Relaxed surfaces of HoGaO3 (Pnma)

Miller indices refer to the conventional cell with roughly a = 5.5 Å, b = 7.5 Å, c = 5.2 Å. A slab's termination, or an adsorbate's site, needn't be the most stable one. Unless it was free, the lattice is the bulk crystal's, which may come from another functional.

A (001) slab (16 Ga, 16 Ho and 48 O atoms), relaxed in r2SCAN:
80
Lattice="5.5247 0 0 0 15.0303 0 0 0 27.2496" pbc="T T F"
O 4.778 3.517 8.692
O 4.778 11.033 8.692
O 4.534 7.453 8.761
O 4.534 14.968 8.761
O 2.46 5.369 8.885
O 2.46 12.884 8.885
Ho 0.264 5.498 9.135
Ho 0.264 13.013 9.135
Ga 3.136 3.735 9.52
Ga 3.136 11.25 9.52
Ho 0.164 1.692 9.598
Ga 2.953 7.258 9.647
Ho 0.164 9.207 9.598
Ga 2.953 14.773 9.647
O 2.39 2.014 9.784
O 2.39 9.529 9.784
O 1.181 7.186 10.333
O 1.181 14.701 10.333
O 0.782 4.319 10.827
O 0.782 11.834 10.827
O 3.491 4.086 11.342
O 3.491 11.601 11.342
O 3.567 7.203 11.425
O 3.567 14.718 11.425
O 5.056 1.867 11.632
O 5.056 9.383 11.632
Ho 2.084 5.649 12.124
Ho 2.084 13.164 12.124
Ho 2.816 1.998 12.241
Ho 2.816 9.513 12.241
Ga 5.208 3.863 12.277
Ga 5.208 11.378 12.277
Ga 5.145 0.051 12.438
Ga 5.145 7.566 12.438
O 5.48 5.75 12.921
O 5.48 13.265 12.921
O 1.336 0.56 13.204
O 1.336 8.075 13.204
O 1.377 3.364 13.34
O 1.377 10.879 13.34
O 4.139 3.364 13.836
O 4.139 10.879 13.836
O 4.098 0.56 13.971
O 4.098 8.075 13.971
O 2.718 5.75 14.255
O 2.718 13.265 14.255
Ga 2.383 0.051 14.738
Ga 2.383 7.566 14.738
Ho 0.053 1.998 14.935
Ga 2.445 3.863 14.899
Ho 0.053 9.513 14.935
Ga 2.445 11.378 14.899
Ho 4.847 5.649 15.052
Ho 4.847 13.164 15.052
O 2.293 1.867 15.544
O 2.293 9.383 15.544
O 0.729 4.086 15.834
O 0.805 7.203 15.751
O 0.729 11.601 15.834
O 0.805 14.718 15.751
O 3.544 4.319 16.348
O 3.544 11.834 16.348
O 3.943 7.186 16.843
O 3.943 14.701 16.843
O 5.152 2.014 17.392
O 5.152 9.529 17.392
Ga 0.191 7.258 17.529
Ga 0.191 14.773 17.529
Ho 2.926 1.692 17.578
Ho 2.926 9.207 17.578
Ga 0.374 3.735 17.656
Ga 0.374 11.25 17.656
Ho 3.027 5.498 18.041
Ho 3.027 13.013 18.041
O 5.222 5.369 18.291
O 5.222 12.884 18.291
O 1.771 7.453 18.414
O 1.771 14.968 18.414
O 2.015 3.517 18.483
O 2.015 11.033 18.483

A (100) slab with OH added as an adsorbate (8 Ga, 1 H, 8 Ho and 25 O atoms, net moment 1 μB), relaxed in r2SCAN with the first 28 atoms held:
42
Lattice="5.2212 0 0 0 7.5152 0 0 0 25.7897" pbc="T T F"
O 1.718 3.911 6.629
O 1.718 7.362 6.629
Ho 2.468 1.879 7.211
O 4.654 5.636 7.198
O 0.332 1.879 7.582
Ga 0.108 3.895 7.597
Ga 0.108 7.378 7.597
Ho 2.555 5.636 7.723
O 3.66 0.406 8.538
O 3.66 3.352 8.538
O 0.977 4.177 9.278
O 0.977 7.096 9.278
Ho 5.07 1.879 9.836
O 3.202 5.636 10.005
Ga 2.624 3.797 10.229
Ga 2.624 7.476 10.229
O 2.054 1.879 10.339
Ho 0.085 5.636 10.736
O 4.2 0.414 11.332
O 4.2 3.344 11.332
O 1.589 4.171 11.958
O 1.589 7.102 11.958
Ho 2.696 1.879 12.554
O 4.665 5.636 12.951
Ga 0.013 0.039 13.061
Ga 0.013 3.719 13.061
O 0.592 1.879 13.285
Ho 2.459 5.636 13.453
O 3.593 0.452 14.022
O 3.599 3.334 14.116
O 1.002 4.206 14.692
O 1.025 7.131 14.758
Ho 5.121 1.791 15.474
O 3.018 5.686 15.622
Ga 2.708 0.135 15.716
Ga 2.42 3.726 15.916
O 1.965 1.851 16.111
Ho 5.15 5.687 16.133
O 4.217 3.557 16.517
O 4.311 0.194 16.701
O 1.421 4.5 17.416
H 1.155 3.836 18.056
